Relaxed crystal structures

RbNa2SbSe4 (I-42m), relaxed in HSEsol:
{"group": "I-42m", "cell": {"a": 7.585, "c": 8.746}, "sites": [["Rb", "2a", 0, 0, 0], ["Na", "4d", 0, 0.5, 0.25], ["Sb", "2b", 0, 0, 0.5], ["Se", "8i", 0.1903, 0.1903, 0.3419]]}

Rb8Na16Sb8TeSe31 (Cm), relaxed in HSEsol:
{"group": "Cm", "cell": {"a": 17.445, "b": 21.232, "c": 13.939, "beta": 128.6}, "sites": [["Rb", "2a", 0, 0, 0], ["Rb", "2a", 0, 0, 0.499], ["Rb", "2a", 0.495, 0, 0.9876], ["Rb", "2a", 0.4995, 0, 0.5025], ["Rb", "4b", 0.2483, 0.2512, 0.998], ["Rb", "4b", 0.25, 0.251, 0.5004], ["Na", "4b", 0.2359, 0.3758, 0.251], ["Na", "4b", 0.239, 0.1252, 0.2508], ["Na", "4b", 0.2432, 0.1255, 0.7486], ["Na", "4b", 0.2445, 0.3753, 0.7495], ["Na", "4b", 0.4779, 0.1317, 0.2457], ["Na", "4b", 0.4887, 0.3757, 0.2496], ["Na", "4b", 0.4946, 0.125, 0.7499], ["Na", "4b", 0.4973, 0.3747, 0.7529], ["Sb", "2a", 0.2491, 0, 0.4995], ["Sb", "2a", 0.2487, 0, 0.9993], ["Sb", "2a", 0.7497, 0, 0.9994], ["Sb", "2a", 0.757, 0, 0.5058], ["Sb", "4b", 0.4999, 0.25, 0.5002], ["Sb", "4b", 0.4999, 0.2503, 0.9996], ["Te", "2a", 0.5716, 0, 0.2979], ["Se", "2a", 0.0774, 0, 0.3093], ["Se", "2a", 0.0766, 0, 0.8111], ["Se", "2a", 0.2632, 0, 0.6869], ["Se", "2a", 0.2667, 0, 0.1896], ["Se", "2a", 0.5777, 0, 0.8092], ["Se", "2a", 0.7646, 0, 0.1872], ["Se", "2a", 0.7708, 0, 0.693], ["Se", "4b", 0.0153, 0.2502, 0.6886], ["Se", "4b", 0.0176, 0.2482, 0.1896], ["Se", "4b", 0.08, 0.3452, 0.9993], ["Se", "4b", 0.0801, 0.3457, 0.5004], ["Se", "4b", 0.0814, 0.1547, 0.0002], ["Se", "4b", 0.0812, 0.1551, 0.5002], ["Se", "4b", 0.3274, 0.2503, 0.8114], ["Se", "4b", 0.3283, 0.0953, 0.9969], ["Se", "4b", 0.328, 0.2501, 0.3098], ["Se", "4b", 0.3304, 0.0955, 0.5012], ["Se", "4b", 0.3301, 0.4047, 0.9989], ["Se", "4b", 0.3374, 0.4044, 0.5054]]}

Rb8Na15AgSb8Se32 (I-4), relaxed in HSEsol:
{"group": "I-4", "cell": {"a": 15.111, "c": 17.413}, "sites": [["Rb", "8g", 0.0015, 0.2519, 0.1257], ["Rb", "8g", 0.0043, 0.251, 0.6245], ["Na", "2a", 0, 0, 0], ["Na", "2b", 0, 0, 0.5], ["Na", "2c", 0, 0.5, 0.25], ["Na", "4e", 0, 0, 0.2522], ["Na", "4f", 0, 0.5, 0.5258], ["Na", "8g", 0.2434, 0.2534, 0.7612], ["Na", "8g", 0.2439, 0.7461, 0.4948], ["Ag", "2d", 0, 0.5, 0.75], ["Sb", "8g", 0.002, 0.252, 0.3746], ["Sb", "8g", 0.0048, 0.749, 0.8753], ["Se", "8g", 0.0858, 0.3568, 0.7993], ["Se", "8g", 0.0891, 0.6502, 0.4556], ["Se", "8g", 0.0963, 0.8434, 0.2972], ["Se", "8g", 0.0973, 0.1539, 0.4522], ["Se", "8g", 0.0967, 0.1559, 0.9494], ["Se", "8g", 0.0973, 0.8436, 0.7928], ["Se", "8g", 0.0979, 0.344, 0.2928], ["Se", "8g", 0.0995, 0.6592, 0.9595]]}

Rb8Na15AgSb8Se32 (I-4), relaxed in HSE06:
{"group": "I-4", "cell": {"a": 15.241, "c": 18.014}, "sites": [["Rb", "8g", 0.0012, 0.2513, 0.1256], ["Rb", "8g", 0.0028, 0.2516, 0.6245], ["Na", "2a", 0, 0, 0], ["Na", "2b", 0, 0, 0.5], ["Na", "2c", 0, 0.5, 0.25], ["Na", "4e", 0, 0, 0.2502], ["Na", "4f", 0, 0.5, 0.512], ["Na", "8g", 0.245, 0.2526, 0.7553], ["Na", "8g", 0.2462, 0.7477, 0.4991], ["Ag", "2d", 0, 0.5, 0.75], ["Sb", "8g", 0.001, 0.2505, 0.3743], ["Sb", "8g", 0.0036, 0.7483, 0.8749], ["Se", "8g", 0.087, 0.3541, 0.7986], ["Se", "8g", 0.0918, 0.6534, 0.4528], ["Se", "8g", 0.0954, 0.1564, 0.9488], ["Se", "8g", 0.0953, 0.8443, 0.2974], ["Se", "8g", 0.0956, 0.1544, 0.4513], ["Se", "8g", 0.0964, 0.3435, 0.2954], ["Se", "8g", 0.0961, 0.8432, 0.7954], ["Se", "8g", 0.0978, 0.6584, 0.9568]]}

Rb8Na16Sb7AsSe32 (I-42m), relaxed in HSEsol:
{"group": "I-42m", "cell": {"a": 15.151, "c": 17.413}, "sites": [["Rb", "4d", 0, 0.5, 0.25], ["Rb", "4e", 0, 0, 0.2506], ["Rb", "8i", 0.2496, 0.2496, 0.0013], ["Na", "16j", 0.0014, 0.2471, 0.6212], ["Na", "16j", 0.0012, 0.2506, 0.8734], ["Sb", "2a", 0, 0, 0], ["Sb", "4c", 0, 0.5, 0], ["Sb", "8i", 0.2485, 0.2485, 0.2515], ["As", "2b", 0, 0, 0.5], ["Se", "8i", 0.0896, 0.0896, 0.4264], ["Se", "8i", 0.0953, 0.0953, 0.9206], ["Se", "8i", 0.154, 0.154, 0.1709], ["Se", "8i", 0.1555, 0.1555, 0.6734], ["Se", "16j", 0.0951, 0.4047, 0.5795], ["Se", "16j", 0.1526, 0.3427, 0.3313]]}

Rb8KNa15Sb8Se32 (I-4), relaxed in HSEsol:
{"group": "I-4", "cell": {"a": 15.256, "c": 17.417}, "sites": [["Rb", "8g", 0.0015, 0.2514, 0.124], ["Rb", "8g", 0.0021, 0.2509, 0.6249], ["K", "2a", 0, 0, 0], ["Na", "2b", 0, 0, 0.5], ["Na", "2c", 0, 0.5, 0.25], ["Na", "2d", 0, 0.5, 0.75], ["Na", "4e", 0, 0, 0.258], ["Na", "4f", 0, 0.5, 0.0009], ["Na", "8g", 0.2427, 0.7536, 0.512], ["Na", "8g", 0.2469, 0.248, 0.7435], ["Sb", "8g", 0.0011, 0.2507, 0.3737], ["Sb", "8g", 0.0043, 0.7469, 0.8735], ["Se", "8g", 0.0917, 0.1534, 0.7997], ["Se", "8g", 0.0921, 0.3463, 0.9529], ["Se", "8g", 0.0935, 0.6556, 0.2934], ["Se", "8g", 0.0934, 0.8459, 0.4518], ["Se", "8g", 0.0941, 0.3449, 0.4546], ["Se", "8g", 0.0942, 0.6533, 0.7894], ["Se", "8g", 0.0978, 0.1567, 0.2956], ["Se", "8g", 0.1062, 0.8332, 0.9525]]}

Rb8Na16NbSb7Se32 (I-42m), relaxed in HSEsol:
{"group": "I-42m", "cell": {"a": 15.163, "c": 17.44}, "sites": [["Rb", "4d", 0, 0.5, 0.25], ["Rb", "4e", 0, 0, 0.2497], ["Rb", "8i", 0.2491, 0.2491, 0.0014], ["Na", "16j", 0.0014, 0.2498, 0.3765], ["Na", "16j", 0.0023, 0.2499, 0.1271], ["Nb", "2a", 0, 0, 0], ["Sb", "2b", 0, 0, 0.5], ["Sb", "4c", 0, 0.5, 0], ["Sb", "8i", 0.2489, 0.2489, 0.7503], ["Se", "8i", 0.0914, 0.0914, 0.078], ["Se", "8i", 0.0952, 0.0952, 0.5792], ["Se", "8i", 0.1549, 0.1549, 0.328], ["Se", "8i", 0.1547, 0.1547, 0.8316], ["Se", "16j", 0.0946, 0.404, 0.9209], ["Se", "16j", 0.1529, 0.3437, 0.6714]]}

Rb8Na16Sb7PSe32 (I-42m), relaxed in HSEsol:
{"group": "I-42m", "cell": {"a": 15.13, "c": 17.399}, "sites": [["Rb", "4d", 0, 0.5, 0.25], ["Rb", "4e", 0, 0, 0.2512], ["Rb", "8i", 0.2495, 0.2495, 0.0017], ["Na", "16j", 0.0017, 0.2453, 0.6197], ["Na", "16j", 0.0016, 0.251, 0.8727], ["Sb", "2a", 0, 0, 0], ["Sb", "4c", 0, 0.5, 0], ["Sb", "8i", 0.248, 0.248, 0.2525], ["P", "2b", 0, 0, 0.5], ["Se", "8i", 0.0855, 0.0855, 0.4298], ["Se", "8i", 0.0953, 0.0953, 0.9204], ["Se", "8i", 0.1536, 0.1536, 0.1712], ["Se", "8i", 0.1558, 0.1558, 0.6745], ["Se", "16j", 0.095, 0.4043, 0.5796], ["Se", "16j", 0.1515, 0.3419, 0.3323]]}

Rb8Na16Sb8Se31S (Cm), relaxed in HSEsol:
{"group": "Cm", "cell": {"a": 17.427, "b": 21.544, "c": 13.762, "beta": 129.21}, "sites": [["Rb", "2a", 0, 0, 0], ["Rb", "2a", 0.0021, 0, 0.5022], ["Rb", "2a", 0.4976, 0, 0.996], ["Rb", "2a", 0.5001, 0, 0.5005], ["Rb", "4b", 0.2498, 0.2493, 0.9993], ["Rb", "4b", 0.25, 0.2505, 0.5], ["Na", "4b", 0.0002, 0.3753, 0.2492], ["Na", "4b", 0.0008, 0.1252, 0.2495], ["Na", "4b", 0.0062, 0.1249, 0.7507], ["Na", "4b", 0.008, 0.3747, 0.7511], ["Na", "4b", 0.2503, 0.1247, 0.2518], ["Na", "4b", 0.2519, 0.3749, 0.2506], ["Na", "4b", 0.2568, 0.3741, 0.7502], ["Na", "4b", 0.2578, 0.1207, 0.7464], ["Sb", "2a", 0.2496, 0, 0.5032], ["Sb", "2a", 0.2504, 0, 0.9995], ["Sb", "2a", 0.7503, 0, 0.5004], ["Sb", "2a", 0.75, 0, 0.9997], ["Sb", "4b", 0.0003, 0.2501, 0.5003], ["Sb", "4b", 0.4995, 0.2494, 0.9996], ["Se", "2a", 0.0751, 0, 0.3107], ["Se", "2a", 0.0747, 0, 0.8104], ["Se", "2a", 0.267, 0, 0.1914], ["Se", "2a", 0.5755, 0, 0.3086], ["Se", "2a", 0.5747, 0, 0.8094], ["Se", "2a", 0.7644, 0, 0.6902], ["Se", "2a", 0.7661, 0, 0.191], ["Se", "4b", 0.0143, 0.2498, 0.69], ["Se", "4b", 0.0159, 0.2503, 0.1911], ["Se", "4b", 0.0776, 0.1551, 0.9994], ["Se", "4b", 0.0793, 0.1551, 0.5005], ["Se", "4b", 0.0792, 0.3453, 0.5011], ["Se", "4b", 0.079, 0.3454, 0.9997], ["Se", "4b", 0.3242, 0.248, 0.8095], ["Se", "4b", 0.3253, 0.2497, 0.3089], ["Se", "4b", 0.3279, 0.095, 0.9969], ["Se", "4b", 0.3282, 0.4049, 0.9988], ["Se", "4b", 0.3288, 0.0951, 0.5044], ["Se", "4b", 0.3298, 0.405, 0.5016], ["S", "2a", 0.2614, 0, 0.6817]]}

CsRb7Na16Sb8Se32 (I-42m), relaxed in HSEsol:
{"group": "I-42m", "cell": {"a": 15.189, "c": 17.531}, "sites": [["Cs", "2a", 0, 0, 0], ["Rb", "2b", 0, 0, 0.5], ["Rb", "4c", 0, 0.5, 0], ["Rb", "8i", 0.2498, 0.2498, 0.2498], ["Na", "16j", 0.0001, 0.25, 0.1267], ["Na", "16j", 0.0002, 0.2503, 0.6244], ["Sb", "4d", 0, 0.5, 0.25], ["Sb", "4e", 0, 0, 0.2524], ["Sb", "8i", 0.2495, 0.2495, 0.4994], ["Se", "8i", 0.0953, 0.0953, 0.6693], ["Se", "8i", 0.0958, 0.0958, 0.1748], ["Se", "8i", 0.1541, 0.1541, 0.4213], ["Se", "8i", 0.1568, 0.1568, 0.9183], ["Se", "16j", 0.0949, 0.4049, 0.329], ["Se", "16j", 0.1548, 0.3446, 0.0786]]}

Rb8Na16TaSb7Se32 (I-42m), relaxed in HSEsol:
{"group": "I-42m", "cell": {"a": 15.164, "c": 17.448}, "sites": [["Rb", "4d", 0, 0.5, 0.25], ["Rb", "4e", 0, 0, 0.2498], ["Rb", "8i", 0.2489, 0.2489, 0.0013], ["Na", "16j", 0.0013, 0.2498, 0.3763], ["Na", "16j", 0.0022, 0.2498, 0.1271], ["Ta", "2a", 0, 0, 0], ["Sb", "2b", 0, 0, 0.5], ["Sb", "4c", 0, 0.5, 0], ["Sb", "8i", 0.249, 0.249, 0.7504], ["Se", "8i", 0.0914, 0.0914, 0.078], ["Se", "8i", 0.0952, 0.0952, 0.5792], ["Se", "8i", 0.1549, 0.1549, 0.3281], ["Se", "8i", 0.1547, 0.1547, 0.8314], ["Se", "16j", 0.0946, 0.4041, 0.9208], ["Se", "16j", 0.1531, 0.3438, 0.6714]]}
